Relaxed structures from a DFT study of a regular Al-O bond near the interface of amorphous Al2O3 on bixbyite In2O3(001)

They can include metastable forms and reference structures, such as a clean host or a free molecule. Learned potentials proposed many of the starting structures, and made any amorphous part.

A reaction's end (Al44H2In48O138), relaxed in HSE06:
232
Lattice="10.1571 0 0 0 10.1571 0 0 0 26.5713" pbc="T T T"
O 1.572 1.08 0.002
O 9.574 3.17 0.003
O 6.517 3.957 0.194
O 1.948 4.488 0.187
O 3.867 9.427 0.347
In 2.66 7.725 0.929
In 0.102 4.92 1.034
In 7.607 7.71 1.147
In 0.211 9.798 1.092
In 7.879 2.651 1.157
In 2.718 2.794 1.199
In 5.315 5.386 1.199
In 5.271 0.527 1.261
O 9.308 1.206 2.116
O 1.186 6.398 2.127
O 6.313 9.059 2.129
O 4.191 4.011 2.237
O 3.995 6.755 2.298
O 1.714 9.122 2.416
O 3.651 1.319 2.54
O 8.763 4.117 2.483
O 6.767 6.298 2.503
O 9.069 8.627 2.471
O 6.489 1.69 2.64
O 1.378 3.607 2.651
In 7.821 0.094 3.332
In 2.647 5.218 3.302
In 0.482 7.726 3.643
In 5.508 7.727 3.646
In 9.985 2.664 3.677
In 4.907 2.658 3.756
In 2.657 0.136 3.979
In 7.787 5.206 4.04
O 4.004 8.704 4.741
O 1.347 1.689 4.829
O 6.436 3.665 4.817
O 9.101 6.789 4.797
O 6.782 9.166 4.846
O 8.744 1.259 4.865
O 3.652 4.123 4.905
O 1.728 6.338 4.869
O 6.316 6.422 5.221
O 1.25 9.097 5.2
O 4.089 1.317 5.271
O 9.203 4.021 5.254
In 0.151 0.487 6.213
In 2.683 2.695 6.219
In 7.774 2.687 6.217
In 5.215 4.89 6.226
In 0.151 5.575 6.215
In 2.669 7.767 6.202
In 7.749 7.766 6.197
In 5.226 9.953 6.191
O 6.334 1.355 7.166
O 1.269 4.046 7.202
O 4.094 6.433 7.189
O 9.175 9.115 7.162
O 6.795 4.121 7.548
O 8.73 6.36 7.546
O 3.637 9.199 7.532
O 1.71 1.282 7.577
O 9.115 1.724 7.632
O 1.331 6.812 7.635
O 6.404 8.748 7.609
O 4.021 3.663 7.665
In 7.747 0.167 8.383
In 2.681 5.245 8.423
In 4.855 7.797 8.736
In 9.947 7.789 8.745
In 0.492 2.709 8.751
In 5.572 2.709 8.759
In 2.676 0.173 9.092
In 7.762 5.255 9.079
O 6.409 6.835 9.822
O 6.792 1.298 9.918
O 4.012 1.747 9.923
O 9.116 3.682 9.858
O 1.322 8.77 9.876
O 8.72 9.221 9.913
O 1.705 4.141 9.977
O 3.628 6.397 9.954
O 1.252 1.379 10.342
O 6.361 4.081 10.291
O 9.189 6.448 10.319
O 4.079 9.166 10.302
In 5.192 0.551 11.3
In 2.673 2.706 11.333
In 7.783 2.734 11.258
In 0.142 4.903 11.293
In 5.244 5.628 11.266
In 2.675 7.838 11.288
In 7.72 7.808 11.259
In 0.11 10.017 11.276
O 4.124 4.069 12.17
O 6.284 9.161 12.2
O 9.175 1.397 12.356
O 1.235 6.451 12.35
O 6.413 1.836 12.599
O 8.757 4.143 12.625
O 6.79 6.388 12.587
O 9.087 8.801 12.609
O 1.67 9.218 12.644
O 4.02 6.902 12.674
O 3.609 1.344 12.835
O 1.366 3.679 12.754
In 7.668 0.162 13.396
In 2.739 5.301 13.4
In 4.92 2.778 13.815
In 0.383 7.785 13.771
In 9.988 2.754 13.899
In 5.504 7.78 13.906
In 7.871 5.333 14.133
In 2.539 0.101 14.261
O 3.903 4.335 14.834
O 8.901 7.019 14.815
O 6.964 8.996 14.84
O 6.717 3.61 15.043
O 4.155 9.116 14.965
O 1.052 1.444 15.082
O 8.668 1.155 15.173
O 5.789 1.312 15.161
O 6.128 6.194 15.245
O 9.344 4.171 15.328
O 2.158 6.307 15.257
O 1.095 8.932 15.424
Al 7.25 2.043 15.761
Al 7.976 8.091 15.893
Al 4.759 0.225 16.04
Al 10.129 0.211 16.075
Al 5.973 4.75 16.198
O 3.326 1.222 16.283
Al 3.08 4.98 16.305
O 1.625 3.913 16.424
Al 0.052 4.777 16.718
Al 1.665 7.326 16.654
Al 1.898 2.133 16.755
O 9.098 9.096 16.873
O 0.089 6.53 17.116
O 4.625 4.114 17.162
O 7.027 7.657 17.318
O 7.433 4.891 17.35
O 0.619 1.095 17.535
O 7.31 2.11 17.527
O 5.634 10.017 17.493
O 2.978 6.219 17.637
O 1.388 8.501 18.02
O 9.765 3.938 18.332
Al 7.42 6.326 18.35
Al 9.772 8.176 18.303
Al 7.992 3.514 18.395
Al 5.856 8.468 18.431
O 2.406 2.844 18.523
Al 4.137 3.242 18.608
Al 6.51 0.892 18.694
O 4.175 8.232 18.879
H 1 5.969 19.187
O 5.908 6.492 19.196
Al 0.722 0.727 19.28
H 0.287 5.798 19.286
Al 3.852 6.427 19.304
Al 2.568 8.74 19.29
O 4.982 1.825 19.376
O 8.713 7.005 19.391
Al 1.097 3.62 19.491
O 6.806 9.443 19.546
O 9.697 9.545 19.594
O 6.906 3.929 19.698
O 4.216 4.582 19.733
O 2.41 0.264 19.769
O 7.686 1.464 20.015
O 0.27 2.199 20.205
O 2.286 7.261 20.184
Al 5.904 5.288 20.608
Al 8.197 9.886 20.646
O 1.889 4.662 20.73
Al 3.945 0.996 20.78
Al 6.508 2.579 20.919
O 4.439 6.373 21.201
Al 8.506 6.844 21.222
Al 3.634 4.182 21.515
Al 1.608 6.294 21.491
O 3.11 2.395 21.555
O 5.569 1.217 21.733
Al 9.328 2.291 21.654
O 7.277 5.723 21.664
O 5.458 3.929 21.79
O 7.847 8.42 21.78
O 3.742 9.494 21.774
O 10.021 6.179 21.918
O 9.156 0.55 22.025
O 7.798 2.991 22.086
Al 4.019 7.731 22.219
O 0.227 3.4 22.586
O 2.393 7.291 22.781
O 1.471 0.93 22.946
Al 1.906 2.795 22.936
Al 6.916 4.227 23.09
O 2.849 4.429 23.112
Al 2.932 10.152 23.195
Al 6.925 8.328 23.348
Al 10.148 0.049 23.405
Al 9.959 4.992 23.355
Al 5.716 1.193 23.484
O 5.22 7.769 23.529
O 0.124 8.541 23.934
O 6.891 10.038 23.994
O 4.097 0.914 24.125
O 8.427 4.722 24.111
O 6.163 2.734 24.174
O 6.118 5.404 24.15
O 7.959 7.415 24.414
O 0.91 5.827 24.475
Al 1.768 7.636 24.505
O 2.519 9.295 24.622
O 1.693 2.981 24.7
O 9.478 1.013 24.79
Al 4.855 6.356 24.922
Al 2.427 4.75 25.029
Al 7.504 5.841 25.218
Al 7.914 0.334 25.398
O 3.16 6.783 25.385
Al 9.46 7.787 25.396
Al 0.456 2.173 25.626
Al 5.324 3.213 25.649
O 4.221 4.6 25.563
Al 3.215 0.422 25.753
O 6.074 6.723 26.285
O 0.895 8.036 26.3
O 8.62 9.137 26.328
O 4.222 1.951 26.443
O 6.926 1.153 26.533
O 8.811 6.337 26.504

A reaction's end (Al44H2In48O138), relaxed in HSE06:
232
Lattice="10.1571 0 0 0 10.1571 0 0 0 26.5713" pbc="T T T"
O 1.57 1.083 0.016
O 9.585 3.172 0.022
O 6.519 3.957 0.209
O 1.966 4.527 0.22
O 3.856 9.425 0.337
In 2.636 7.738 0.918
In 0.091 4.936 1.018
In 5.27 5.394 1.141
In 7.582 7.713 1.14
In 0.198 9.792 1.091
In 5.264 0.525 1.25
In 7.877 2.652 1.16
In 2.713 2.793 1.188
O 9.3 1.2 2.122
O 1.164 6.394 2.136
O 6.293 9.057 2.133
O 4.187 4.011 2.235
O 3.969 6.757 2.274
O 1.7 9.119 2.428
O 3.647 1.31 2.537
O 8.765 4.114 2.485
O 6.737 6.287 2.488
O 9.05 8.62 2.48
O 6.484 1.681 2.642
O 1.381 3.587 2.657
In 7.808 0.083 3.327
In 2.637 5.207 3.284
In 0.466 7.717 3.641
In 5.495 7.705 3.63
In 4.898 2.648 3.742
In 9.984 2.649 3.668
In 2.655 0.12 3.973
In 7.77 5.19 4.02
O 3.999 8.678 4.742
O 1.34 1.665 4.833
O 6.43 3.644 4.816
O 9.093 6.764 4.796
O 6.777 9.143 4.848
O 8.742 1.233 4.867
O 3.643 4.104 4.904
O 1.722 6.314 4.869
O 6.306 6.4 5.216
O 1.247 9.072 5.208
O 4.087 1.294 5.269
O 9.194 3.996 5.25
In 0.146 0.457 6.205
In 2.68 2.667 6.209
In 7.771 2.658 6.204
In 5.211 4.861 6.214
In 0.149 5.543 6.201
In 2.666 7.736 6.194
In 7.742 7.736 6.186
In 5.223 9.924 6.181
O 6.336 1.319 7.16
O 1.263 4.011 7.204
O 4.091 6.398 7.19
O 9.176 9.079 7.169
O 6.79 4.085 7.544
O 8.727 6.327 7.542
O 3.638 9.161 7.536
O 1.711 1.244 7.583
O 9.112 1.687 7.631
O 1.332 6.775 7.636
O 6.405 8.713 7.611
O 4.018 3.627 7.664
In 7.753 0.123 8.373
In 2.678 5.204 8.414
In 0.496 2.657 8.744
In 5.571 2.665 8.739
In 9.946 7.745 8.736
In 4.859 7.755 8.726
In 2.674 0.124 9.09
In 7.764 5.212 9.065
O 9.121 3.632 9.85
O 6.412 6.794 9.824
O 6.796 1.249 9.903
O 4.018 1.695 9.916
O 1.325 8.714 9.889
O 8.725 9.175 9.929
O 1.711 4.086 9.979
O 3.633 6.343 9.953
O 6.363 4.033 10.282
O 9.193 6.396 10.311
O 4.08 9.115 10.308
O 1.247 1.315 10.36
In 7.79 2.681 11.233
In 5.211 0.496 11.28
In 2.679 2.645 11.319
In 0.144 4.849 11.28
In 5.254 5.579 11.25
In 2.681 7.778 11.283
In 7.736 7.754 11.257
In 0.118 9.93 11.295
O 4.13 4.018 12.171
O 6.299 9.109 12.209
O 1.241 6.381 12.336
O 9.168 1.306 12.36
O 6.43 1.789 12.563
O 8.773 4.079 12.611
O 6.814 6.327 12.582
O 4.033 6.845 12.668
O 9.104 8.698 12.657
O 1.67 9.126 12.681
O 3.621 1.295 12.826
O 1.389 3.609 12.765
In 7.664 0.099 13.426
In 2.754 5.244 13.38
In 10.013 2.629 13.843
In 4.947 2.735 13.775
In 0.403 7.671 13.813
In 5.528 7.723 13.889
In 7.866 5.263 14.128
In 2.562 0.038 14.242
O 4.004 4.368 14.845
O 7.026 8.881 14.841
O 4.188 9.065 14.936
O 6.676 3.575 15.035
O 8.984 6.854 14.983
O 5.846 1.245 15.064
O 1.03 1.292 15.056
O 8.657 1.044 15.228
O 2.04 6.217 15.211
O 6.166 6.176 15.234
O 9.272 3.971 15.28
O 1.125 8.795 15.514
Al 7.263 2.017 15.753
Al 4.797 0.202 15.972
Al 7.962 7.97 15.955
Al 10.113 0.096 16.11
O 3.352 1.175 16.197
Al 5.879 4.721 16.159
O 1.646 3.76 16.285
Al 3.049 4.903 16.261
Al 0.054 4.493 16.608
Al 1.697 7.31 16.643
Al 1.924 2.022 16.736
O 9.121 8.942 16.953
O 4.56 4.109 17.218
O 0.302 6.161 17.27
O 6.912 7.641 17.345
O 7.324 4.934 17.355
O 5.708 10.136 17.416
O 0.656 1.001 17.525
O 7.245 2.166 17.507
O 2.99 6.198 17.512
O 9.684 3.817 18.201
H 0.523 6.003 18.209
O 1.324 8.319 18.152
Al 5.824 8.62 18.34
Al 7.902 3.558 18.377
Al 7.269 6.33 18.421
O 2.32 2.839 18.488
O 4.134 8.287 18.479
Al 9.714 8.343 18.591
Al 6.453 0.989 18.7
Al 4.032 3.287 18.7
Al 3.892 6.395 19.083
Al 0.737 0.814 19.31
O 5.761 6.505 19.316
Al 2.644 8.759 19.261
O 4.913 1.86 19.375
Al 0.965 3.684 19.386
O 8.637 7.022 19.358
O 6.71 9.522 19.555
O 9.565 9.796 19.582
O 2.401 0.273 19.748
O 6.88 4.011 19.718
O 4.035 4.641 19.819
O 7.633 1.541 19.989
O 1.291 5.197 20.099
O 0.271 2.272 20.215
O 2.868 7.327 20.294
H 0.455 7.897 20.485
Al 5.936 5.342 20.749
Al 8.105 9.998 20.691
Al 3.957 1.066 20.829
Al 6.568 2.625 20.964
Al 1.327 6.661 21.182
Al 8.556 6.918 21.252
O 3.133 2.534 21.54
O 5.603 1.248 21.743
Al 9.414 2.352 21.708
Al 3.834 4.34 21.726
O 7.329 5.792 21.694
O 4.537 6.075 21.671
O 3.766 9.536 21.739
O 5.569 3.878 21.838
O 7.812 8.491 21.764
O 9.144 0.618 22.043
O 7.878 3.037 22.098
O 9.95 6.203 22.055
Al 3.905 7.651 22.098
O 0.311 3.454 22.6
O 2.243 7.393 22.678
O 1.495 0.939 22.923
Al 1.962 2.815 22.973
Al 6.985 4.215 23.152
O 2.825 4.447 23.153
Al 2.935 10.098 23.183
Al 6.877 8.341 23.333
Al 10.153 0.073 23.4
Al 9.995 5.032 23.387
Al 5.707 1.192 23.499
O 5.155 7.827 23.494
O 0.095 8.576 23.954
O 6.88 10.05 24
O 4.074 0.918 24.107
O 6.182 2.727 24.194
O 8.46 4.718 24.165
O 6.134 5.408 24.151
O 7.934 7.442 24.407
Al 1.738 7.632 24.437
O 0.895 5.866 24.549
O 2.494 9.293 24.629
O 1.715 2.987 24.739
O 9.481 1.032 24.791
Al 4.867 6.423 24.843
Al 2.442 4.814 25.064
Al 7.506 5.869 25.218
O 3.149 6.766 25.298
Al 7.912 0.343 25.394
Al 9.447 7.805 25.397
Al 0.461 2.179 25.635
O 4.239 4.611 25.59
Al 3.198 0.422 25.743
Al 5.331 3.216 25.663
O 6.061 6.753 26.263
O 0.875 8.066 26.331
O 8.604 9.149 26.335
O 4.222 1.946 26.438
O 6.925 1.158 26.536
O 8.798 6.357 26.509
